Relaxed structures: amorphous Zr51Bi29Ti20 oxide

A learned potential made each cell by melting and quenching, and DFT then relaxed it at 0 K.

A cell of the glass, with its volume free (Bi10O65Ti7Zr18), relaxed in r2SCAN+rVV10:
100
Lattice="11.0836 0 0 0 11.0836 0 0 0 11.0836" pbc="T T T"
O 9.817 5.112 0.124
O 5.642 9.685 0.107
O 0.646 6.626 0.199
O 4.339 3.274 0.331
O 7.272 4.22 0.468
O 2.266 8.538 0.644
O 7.078 1.202 0.718
O 5.491 6.673 0.666
Zr 0.619 4.709 0.916
O 8.032 6.64 1.218
O 10.299 8.501 1.221
O 3.026 5.336 1.251
Zr 6.676 8.49 1.34
Bi 2.686 10.728 1.287
O 10.326 3.115 1.47
Ti 9.812 10.248 1.69
O 0.412 0.106 1.762
Zr 8.721 4.731 1.934
O 2.378 1.741 2.024
Ti 4.365 6.384 2.234
Bi 1.07 7.741 2.212
Zr 3.599 3.442 2.312
O 8.009 9.651 2.275
Ti 7.117 1.582 2.558
O 5.297 2.055 2.608
Zr 0.395 1.942 2.69
O 1.463 3.914 2.73
O 10.608 5.588 2.661
O 9.084 0.774 2.759
O 5.308 8.048 2.836
O 4.395 10.622 2.822
O 7.883 3.128 2.93
O 4.954 4.943 3.015
O 2.037 9.575 3.029
O 3.111 7.03 3.591
O 8.178 5.4 3.937
O 10.225 9.691 3.885
Zr 3.894 9.08 4.138
O 6.883 0.793 4.239
Ti 0.386 4.81 4.194
O 3.535 2.771 4.307
Ti 8.562 10.706 4.255
Zr 4.611 0.963 4.358
O 0.401 1.042 4.486
O 10.611 3.307 4.46
Bi 8.9 7.432 4.639
O 7.565 9.289 4.812
Zr 0.985 10.211 4.87
O 2.883 11.049 4.909
Bi 7.264 3.875 5.067
O 2.007 4.894 5.215
O 10.715 6.113 5.353
O 2.119 8.566 5.407
O 5.185 10.172 5.452
Zr 2.886 6.69 5.744
O 4.66 7.706 5.831
O 9.189 0.251 5.921
O 7.178 7.148 6.065
Zr 10.564 1.895 6.156
Zr 3.253 3.426 6.231
Ti 6.321 8.862 6.203
O 8.815 2.995 6.331
O 4.632 1.882 6.4
O 4.319 5.207 6.46
O 9.868 8.274 6.542
O 1.412 2.583 6.699
O 0.55 10.811 6.797
O 7.232 4.828 7.088
Zr 5.805 6.212 7.429
Zr 10.912 6.65 7.355
O 7.393 9.793 7.379
Bi 6.489 1.157 7.513
O 1.751 6.842 7.477
Bi 9.698 10.058 7.729
Bi 2.93 10.918 7.73
O 10.582 4.822 8.09
O 5.747 8.084 8.179
O 10.449 1.929 8.299
O 3.064 3.756 8.349
Bi 8.647 4.044 8.499
O 5.101 11 8.635
Zr 1.222 2.736 8.772
O 2.384 9.46 9.074
O 7.76 0.209 9.237
O 6.195 2.461 9.199
O 10.75 7.762 9.15
O 2.279 1.19 9.269
O 5.553 5.278 9.343
Zr 6.551 9.499 9.39
O 8.145 6.071 9.466
O 3.212 6.532 9.697
Zr 1.779 7.806 9.839
Zr 3.625 4.682 10.068
Bi 8.802 1.501 10.543
O 1.557 3.861 10.451
O 7.87 8.446 10.504
Bi 5.169 1.377 10.692
Ti 6.771 5.702 10.752
Zr 9.581 7.126 10.808
O 9.604 10.764 11.076

A cell of the glass, with its volume free (Bi10O65Ti7Zr18), relaxed in r2SCAN+rVV10:
100
Lattice="11.0243 0 0 0 11.0243 0 0 0 11.0243" pbc="T T T"
O 6.308 5.842 0.032
Ti 9.159 7.078 0.311
O 9.775 8.999 0.326
Ti 0.925 2.146 0.405
Zr 6.333 2.358 0.839
O 0.312 0.239 0.885
Zr 0.771 8.816 0.957
O 2.63 9.756 1.025
O 3.238 5.016 1.114
Zr 1.333 5.675 1.14
O 10.156 2.904 1.249
O 8.75 5.175 1.183
O 5.125 9.886 1.305
O 10.694 6.981 1.39
Bi 7.748 9.784 1.424
O 4.35 1.425 1.665
O 5.62 4.132 1.731
Zr 3.888 8.179 1.682
O 6.76 0.728 2.107
O 1.568 2.363 2.12
Zr 6.919 5.643 2.1
O 8.205 7.515 2.187
O 2.127 7.395 2.252
O 7.727 2.923 2.542
O 8.986 0.06 2.845
O 5.444 7.062 2.783
Zr 9.646 3.905 2.854
O 0.373 4.985 2.896
O 11.013 9.156 2.914
Bi 3.352 2.962 2.971
Zr 5.013 11.014 3.131
Bi 0.028 0.408 3.226
Ti 7.977 1.481 3.633
Bi 9.799 7.464 3.611
O 3.944 9.194 3.624
O 8.03 5.205 3.826
O 9.815 2.246 3.972
O 6.39 9.55 3.965
O 3.495 1.086 4.177
O 6.305 1.043 4.532
Ti 5.313 7.977 4.473
O 1.926 3.209 4.8
Bi 1.636 5.285 4.933
Bi 1.98 8.843 5.096
O 3.816 7.221 5.344
O 8.688 8.551 5.287
O 0.366 10.44 5.316
O 6.292 6.549 5.432
O 8.769 0.315 5.582
O 7.93 3.054 5.569
Ti 7.287 4.724 5.599
Zr 6.953 10.536 5.757
Bi 2.329 1.358 6.011
O 10.872 5.214 5.971
O 3.16 10.229 6.195
O 5.804 8.789 6.307
O 5.7 4.362 6.617
O 2.899 5.033 6.728
Zr 10.06 9.606 6.707
O 8.302 5.631 6.77
Bi 9.459 2.098 6.891
Zr 7.58 7.62 6.894
Zr 4.561 6.139 6.98
O 0.882 8.548 7.061
O 5.676 0.263 7.314
O 3.513 2.288 7.548
O 7.918 9.692 7.52
O 9.483 7.736 7.716
Zr 4.38 9.694 7.747
Zr 10.2 5.796 7.806
O 3.605 7.776 7.96
O 10.214 0.014 8.067
O 7.79 1.598 8.072
Bi 5.534 2.683 8.178
O 6.22 6.769 8.265
O 9.805 3.891 8.404
O 1.087 6.115 8.439
Bi 2.176 4.152 8.617
Zr 1.789 8.034 8.901
Zr 7.107 10.959 9.023
O 3.986 5.192 9.12
O 5.834 9.283 9.232
O 3.206 10.128 9.272
O 9.605 5.973 9.949
O 0.708 9.456 9.863
O 10.621 1.916 10.006
Ti 6.009 7.533 9.96
Zr 10.327 10.917 10.127
O 5.645 0.825 10.223
O 4.976 3.26 10.436
Zr 9.519 3.797 10.485
O 2.439 1.604 10.598
O 7.738 2.973 10.621
O 8.327 10.996 10.598
O 7.595 8 10.694
O 0.846 4.154 10.843
O 1.609 7.232 10.774
O 4.423 7.421 10.9
Zr 3.768 0.122 10.961
Ti 4.66 4.957 10.969

A cell of the glass, with its volume free (Bi10O65Ti7Zr18), relaxed in r2SCAN+rVV10:
100
Lattice="11.0074 0 0 0 11.0074 0 0 0 11.0074" pbc="T T T"
O 1.108 5.503 0.075
Zr 4.705 5.38 0.249
Zr 5.21 8.684 0.177
O 4.087 10.595 0.17
Ti 8.998 3.462 0.298
O 7.428 9.107 0.387
Zr 1.518 2.676 0.778
O 3.728 7.24 0.911
Zr 0.34 10.324 0.948
O 3.302 4.023 1.158
O 9.522 5.517 1.297
O 0.934 7.58 1.454
O 7.678 0.37 1.567
Ti 0.239 5.635 1.662
O 5.705 4.777 1.889
O 8.583 3.066 2.12
O 5.302 9.395 2.101
Ti 7.957 9.604 2.122
O 10.994 1.204 2.163
O 5.32 1.585 2.244
O 2.787 1.717 2.217
O 9.757 9.494 2.165
O 2.113 10.014 2.229
O 0.514 3.831 2.314
Zr 4.03 10.915 2.325
Zr 4.26 3.376 2.831
O 7.416 7.862 2.904
Ti 10.214 2.497 3.103
Bi 2.321 8.001 3.109
Bi 7.45 5.084 3.203
Zr 7.115 1.394 3.386
O 0.613 6.178 3.519
O 3.692 5.391 3.772
O 6.238 3.372 3.858
O 7.258 10.25 3.883
Bi 10.085 7.662 4.049
O 8.919 1.748 4.271
O 3.885 0.039 4.385
Bi 1.936 1.077 4.398
O 2.994 2.994 4.366
Ti 6.585 8.518 4.382
O 0.767 8.857 4.503
O 4.846 8.004 4.553
O 0.13 2.887 4.748
Bi 1.716 4.711 4.966
O 6.338 5.78 5.03
Ti 4.528 6.262 5.149
O 6.149 1.375 5.217
O 8.368 4.287 5.217
O 7.856 7.884 5.566
O 2.659 6.641 5.944
Zr 6.259 3.563 6.003
O 10.365 7.008 6.093
Zr 9.6 2.798 6.241
O 2.821 1.439 6.366
O 4.416 4.694 6.363
Zr 4.74 0.639 6.49
Bi 8.471 10.191 6.484
O 9.981 0.791 6.559
O 6.028 9.887 6.606
Zr 8.319 6.039 6.705
Bi 0.886 8.327 6.886
O 7.858 2.449 7.163
O 9.814 4.652 7.244
O 4.862 7.162 7.339
O 5.357 2.384 7.441
O 1.896 4.198 7.403
O 6.929 4.767 7.569
O 3.688 9.98 7.566
O 10.208 9.456 7.694
Zr 3.342 5.803 7.752
Ti 5.118 8.891 7.906
Zr 2.025 2.143 8.071
O 10.939 2.425 8.144
O 1.304 0.143 8.309
O 8.29 7.093 8.355
O 1.423 6.811 8.528
O 8.252 10.963 8.462
Zr 10.354 0.379 8.619
O 3.624 1.122 8.887
Zr 7.016 3.101 8.922
Bi 0.25 4.632 8.903
O 6.059 9.495 9.405
Zr 2.767 10.334 9.538
O 3.69 8.466 9.619
O 3.407 5.773 9.732
O 6.201 1.283 9.833
O 2.149 3.108 9.877
O 5.408 3.877 10.017
O 8.151 4.625 10.114
O 8.42 2.109 10.225
Bi 8.242 6.851 10.419
O 1.242 9.184 10.411
Zr 7.638 10.965 10.354
Zr 2.079 7.268 10.578
O 9.826 10.762 10.568
Bi 4.422 1.988 10.659
O 6.125 6.81 10.743
O 10.689 3.197 10.906
O 1.492 0.725 10.992

A cell of the glass, with its volume free (Bi10O65Ti7Zr18), relaxed in r2SCAN+rVV10:
100
Lattice="11.1541 0 0 0 11.1541 0 0 0 11.1541" pbc="T T T"
Zr 9.278 3.201 0.001
Zr 9.319 6.363 0.132
O 0.258 6.778 0.113
O 8.099 4.785 0.47
O 7.343 7.337 0.563
O 2.005 3.073 0.656
O 5.185 10.373 0.666
Zr 6.584 0.783 0.866
O 8.424 1.647 0.866
O 0.312 9.182 1.115
Zr 3.273 9.752 1.071
O 0.265 1.242 1.188
O 10.808 4.053 1.179
O 4.868 5.405 1.315
Ti 6.591 9.016 1.292
O 5.186 2.089 1.54
O 4.802 8.163 1.521
Bi 9.861 10.827 1.504
O 1.956 5.838 1.759
O 7.497 10.517 1.974
O 9.686 6.881 2.069
Zr 0.56 7.403 2.127
Ti 0.659 2.767 2.288
Zr 3.82 6.65 2.446
O 2.45 8.332 2.603
O 3.021 10.937 2.717
O 7.206 8.311 2.981
Bi 7.597 6.191 3.134
Bi 4.307 3.178 3.206
O 2.056 2.608 3.348
O 10.385 2.716 3.408
O 10.344 10.736 3.548
O 5.61 10.448 3.695
O 5.423 6.722 3.82
O 6.336 3.969 4.014
O 0.437 7.716 4.127
Ti 3.994 11.016 4.194
O 2.935 6.592 4.537
O 4.73 1.623 4.578
Ti 2.218 8.241 4.606
Zr 5.962 8.696 4.651
Bi 10.76 1.227 4.91
O 8.5 1.384 4.94
O 3.885 9.133 4.85
Bi 9.538 8.953 5.022
O 8.206 6.845 5.083
Bi 7.926 3.498 5.281
O 7.546 9.655 5.517
Bi 4.789 5.732 5.779
O 3.024 0.312 5.906
O 1.535 9.138 6.151
O 3.276 3.361 6.261
O 5.867 7.492 6.395
O 9.855 10.782 6.39
Zr 7.672 0.296 6.455
Zr 4.463 1.767 6.721
O 6.727 2.32 6.797
O 6.807 4.959 6.757
Bi 0.129 6.784 6.836
O 5.703 11.025 6.853
O 10.148 2.201 7.129
O 9.519 8.097 7.11
O 0.878 4.68 7.206
Zr 7.756 6.863 7.272
Ti 2.416 10.371 7.268
O 9.531 5.442 7.421
O 3.384 6.224 7.513
Zr 2.714 4.334 7.941
O 3.471 9.098 8.166
O 1.118 0.009 8.305
Zr 10.296 0.472 8.271
O 3.721 0.681 8.35
O 4.651 3.252 8.324
Zr 10.502 3.832 8.264
O 7.229 8.547 8.4
O 8.269 11.106 8.406
Zr 6.75 3.85 8.504
O 1.072 7.548 8.629
Bi 5.26 10.312 8.873
O 7.19 5.832 9.097
Ti 3.185 7.365 9.147
O 8.515 3.273 9.183
O 1.521 3.248 9.291
Ti 8.441 9.384 9.409
O 10.558 1.906 9.832
O 2.691 5.566 9.847
O 4.82 7.26 9.85
O 10.313 10.208 9.809
O 9.497 7.881 9.968
O 6.047 1.208 10.06
O 10.474 4.843 10.067
Zr 0.396 8.604 10.217
O 5.852 4.018 10.376
Bi 4.391 2.477 10.467
Zr 1.333 1.541 10.587
O 2.467 8.426 10.693
O 7.456 9.859 10.805
Zr 6.016 5.999 10.886
O 2.572 0.062 10.99
Zr 1.258 4.877 11.089

A cell of the glass, with its volume free (Bi10O65Ti7Zr18), relaxed in r2SCAN+rVV10:
100
Lattice="11.1051 0 0 0 11.1051 0 0 0 11.1051" pbc="T T T"
O 0.743 10.073 0.077
O 7.057 5.983 0.223
O 0.665 1.662 0.31
Ti 5.009 6.546 0.333
O 3.163 0.866 0.653
O 9.314 2.842 0.826
O 9.327 9.294 0.824
Zr 1.686 5.376 0.976
O 10.62 6.072 0.95
Zr 7.643 1.67 1.083
O 2.637 3.552 1.058
O 3.565 6.071 1.2
O 3.497 9.437 1.231
Zr 8.637 4.945 1.304
Zr 7.581 8.36 1.335
O 5.606 1.844 1.731
O 1.489 7.683 1.658
O 6.845 10.536 1.707
O 5.732 7.389 1.873
Zr 4.758 11.017 1.93
Bi 10.471 11.093 1.944
Zr 2.037 1.948 2.028
O 7.242 3.669 1.998
O 8.485 6.786 2.235
O 8.304 1.133 2.918
O 0.138 1.916 2.957
O 1.204 5.172 3.007
Zr 2.532 8.737 3.013
O 1.208 10.414 2.952
O 9.773 4.588 3.055
Bi 10.547 6.702 3.139
O 3.504 1.005 3.188
O 4.806 4.462 3.413
O 7.198 8.781 3.362
O 4.553 9.48 3.509
Ti 5.441 7.88 3.62
Ti 7.631 10.621 3.649
Bi 6.147 2.901 3.652
O 3.699 7.132 3.727
O 9.628 10.095 3.758
O 5.972 0.322 4.072
O 2.133 2.956 4.062
Zr 0.069 3.579 4.072
Bi 3.226 5.127 4.557
O 1.217 8.109 4.576
Ti 2.837 1.233 4.98
Bi 0.324 10.071 5.052
O 2.902 10.528 5.282
O 8.054 5.389 5.428
O 10.881 5.469 5.375
O 5.732 7.878 5.462
O 7.491 10.164 5.62
O 10.175 2.908 5.767
Bi 5.167 10.133 5.757
O 4.052 1.931 6.057
O 10.259 8.471 6.248
O 1.432 1.537 6.273
O 4.781 5.497 6.343
Zr 6.668 6.267 6.53
Bi 0.669 6.918 6.603
O 9.728 11.082 6.591
Zr 9.329 4.501 6.745
Ti 8.743 9.484 6.734
O 2.172 4.563 7.211
O 7.843 7.846 7.184
Zr 10.762 1.488 7.345
Zr 2.776 2.654 7.626
O 7.532 4.607 7.738
O 10.388 5.788 7.963
O 9.538 2.78 8.331
Bi 3.77 5.65 8.284
O 5.667 9.456 8.319
O 4.396 3.634 8.478
O 8.383 9.848 8.612
O 6.254 6.573 8.663
O 1.016 2.257 8.794
O 11.016 0.044 8.957
Ti 7.32 8.112 9.029
Bi 7.105 0.742 9.089
O 3.37 1.395 9.114
O 0.242 8.223 9.477
O 2.94 9.909 9.602
Zr 6.967 4.725 9.676
O 8.87 7.626 9.88
Ti 4.806 9.56 9.863
Zr 1.717 0.529 10.033
Zr 10.641 6.276 9.964
Zr 10.037 9.636 10.039
O 6.785 2.702 10.262
Zr 10.441 2.888 10.256
O 9.023 4.745 10.261
O 1.686 6.493 10.299
O 4.092 7.773 10.304
O 4.993 4.968 10.423
O 5.539 0.117 10.497
O 0.532 4.387 10.492
O 8.589 0.616 10.578
O 6.463 8.658 10.65
Bi 4.41 2.653 10.724
Zr 2.072 8.446 10.871
